Relaxed surfaces of CaCuSb (P63/mmc)

Miller indices refer to the conventional cell with roughly a = 4.5 Å, c = 8.1 Å. A slab's termination, or an adsorbate's site, needn't be the most stable one. Unless it was free, the lattice is the bulk crystal's, which may come from another functional.

A (10-12) slab (10 Ca, 10 Cu and 10 Sb atoms), relaxed in r2SCAN:
30
Lattice="4.4325 0 0 0 11.2606 0 0 0 27.1888" pbc="T T F"
Sb 2.216 3.744 7.452
Ca 2.216 0.627 7.985
Ca 0 6.041 7.965
Cu 0 2.849 8.421
Sb 2.216 8.554 8.372
Cu 0 9.834 8.493
Sb 0 0.854 10.185
Cu 2.216 6.732 10.251
Ca 2.216 3.413 10.623
Ca 0 8.931 11.066
Sb 0 5.811 11.222
Cu 2.216 0.111 11.278
Cu 0 3.975 12.966
Sb 2.216 9.733 13.285
Ca 0 0.792 13.594
Ca 2.216 6.422 13.594
Sb 2.216 3.111 13.903
Cu 0 8.869 14.222
Cu 2.216 1.473 15.911
Sb 0 7.034 15.967
Ca 0 3.913 16.123
Ca 2.216 9.432 16.566
Cu 2.216 6.113 16.938
Sb 0 0.73 17.004
Cu 0 3.01 18.695
Sb 2.216 4.29 18.817
Cu 0 9.995 18.768
Ca 2.216 0.957 19.204
Ca 0 6.804 19.224
Sb 2.216 9.101 19.737

A (10-13) slab (20 Ca, 20 Cu and 20 Sb atoms), relaxed in r2SCAN:
60
Lattice="8.8651 0 0 2.2163 14.1591 0 0 0 26.1867" pbc="T T F"
Ca 8.866 0.806 7.751
Sb 6.583 2.544 8.515
Sb 2.281 2.55 8.514
Sb 6.653 8.839 8.747
Ca 2.193 5.779 8.756
Ca 6.673 5.759 8.754
Sb 2.213 8.887 8.807
Cu 8.865 3.696 8.945
Cu 4.432 3.831 8.963
Cu 4.433 7.816 9.576
Cu 8.865 7.811 9.597
Ca 4.482 10.942 9.626
Ca 8.816 10.945 9.626
Cu 2.237 0.271 9.837
Cu 6.628 0.267 9.837
Sb 2.217 13.244 10.385
Sb 6.648 13.292 10.545
Sb 4.433 5.596 11.003
Sb 8.865 5.572 11.014
Ca 4.432 2.185 11.146
Ca 8.865 2.205 11.203
Cu 2.224 4.563 11.835
Cu 6.642 4.574 11.85
Ca 2.215 7.917 11.904
Ca 6.65 7.934 11.885
Cu 2.217 11.142 11.86
Cu 6.648 11.192 11.97
Sb 4.423 10.184 12.774
Sb 8.874 10.186 12.775
Ca 4.433 13.433 13.093
Ca 8.865 13.433 13.093
Sb 2.226 2.523 13.413
Sb 6.64 2.522 13.412
Cu 8.866 1.515 14.217
Cu 4.432 1.566 14.327
Ca 4.433 4.791 14.283
Ca 8.864 4.773 14.301
Cu 8.872 8.134 14.337
Cu 4.425 8.144 14.352
Ca 2.216 10.522 15.041
Ca 6.649 10.503 14.983
Sb 2.216 7.111 15.184
Sb 6.649 7.136 15.173
Sb 2.217 13.574 15.642
Sb 6.648 13.622 15.802
Cu 4.412 12.437 16.349
Cu 8.886 12.44 16.35
Ca 2.167 1.765 16.561
Ca 6.698 1.763 16.561
Cu 2.216 4.891 16.611
Cu 6.649 4.896 16.589
Cu 2.217 8.876 17.223
Cu 6.649 9.012 17.241
Sb 4.436 3.821 17.38
Sb 8.861 3.869 17.44
Ca 4.456 6.929 17.431
Ca 8.841 6.949 17.433
Sb 4.368 10.157 17.673
Sb 8.931 10.163 17.672
Ca 6.648 11.901 18.436

A (11-24) slab (14 Ca, 14 Cu and 14 Sb atoms), relaxed in r2SCAN:
42
Lattice="7.6774 0 0 0 12.1016 0 0 0 24.0718" pbc="T T F"
Sb 6.353 2.602 7.305
Sb 1.325 8.653 7.305
Ca 7.536 5.58 7.64
Ca 0.142 11.631 7.64
Cu 1.063 2.409 7.853
Cu 6.615 8.46 7.853
Cu 5.258 0.943 8.925
Cu 2.42 6.994 8.925
Sb 2.7 0.917 8.973
Ca 3.927 3.89 9.028
Sb 4.977 6.968 8.973
Ca 3.75 9.941 9.028
Ca 7.629 2.347 10.538
Sb 1.266 5.341 10.486
Cu 6.362 5.428 10.54
Ca 0.048 8.398 10.538
Sb 6.411 11.392 10.486
Cu 1.316 11.478 10.54
Ca 3.839 0.737 12.036
Cu 2.537 3.762 12.036
Sb 5.091 3.762 12.036
Ca 3.839 6.788 12.036
Sb 2.587 9.813 12.036
Cu 5.14 9.813 12.036
Cu 6.362 2.097 13.532
Ca 7.629 5.177 13.534
Cu 1.316 8.148 13.532
Ca 0.048 11.228 13.534
Sb 1.266 2.183 13.585
Sb 6.411 8.234 13.585
Ca 3.927 3.634 15.043
Ca 3.75 9.685 15.043
Cu 2.42 0.531 15.147
Sb 4.977 0.556 15.099
Sb 2.7 6.607 15.099
Cu 5.258 6.582 15.147
Cu 1.063 5.115 16.219
Cu 6.615 11.166 16.219
Ca 7.536 1.945 16.431
Ca 0.142 7.995 16.431
Sb 6.353 4.922 16.767
Sb 1.325 10.973 16.767

A (0001) slab (8 Ca, 8 Cu and 8 Sb atoms), relaxed in r2SCAN:
24
Lattice="4.4325 0 0 0 7.6774 0 0 0 31.4953" pbc="T T F"
Ca 0 0.096 7.972
Sb 2.216 6.347 9.434
Sb 0 2.587 9.605
Cu 0 5.113 9.571
Cu 2.216 1.278 9.689
Ca 2.216 3.828 11.59
Ca 0 0.012 11.66
Sb 2.216 1.276 13.709
Cu 0 2.56 13.676
Sb 0 5.121 13.671
Cu 2.216 6.398 13.687
Ca 2.216 3.841 15.736
Ca 0 7.675 15.76
Cu 2.216 1.278 17.819
Sb 0 2.563 17.787
Cu 0 5.118 17.808
Sb 2.216 6.395 17.824
Ca 2.216 3.827 19.835
Ca 0 0.011 19.905
Cu 0 2.561 21.806
Sb 2.216 1.251 21.89
Cu 2.216 6.403 21.925
Sb 0 5.17 22.061
Ca 2.216 3.743 23.523
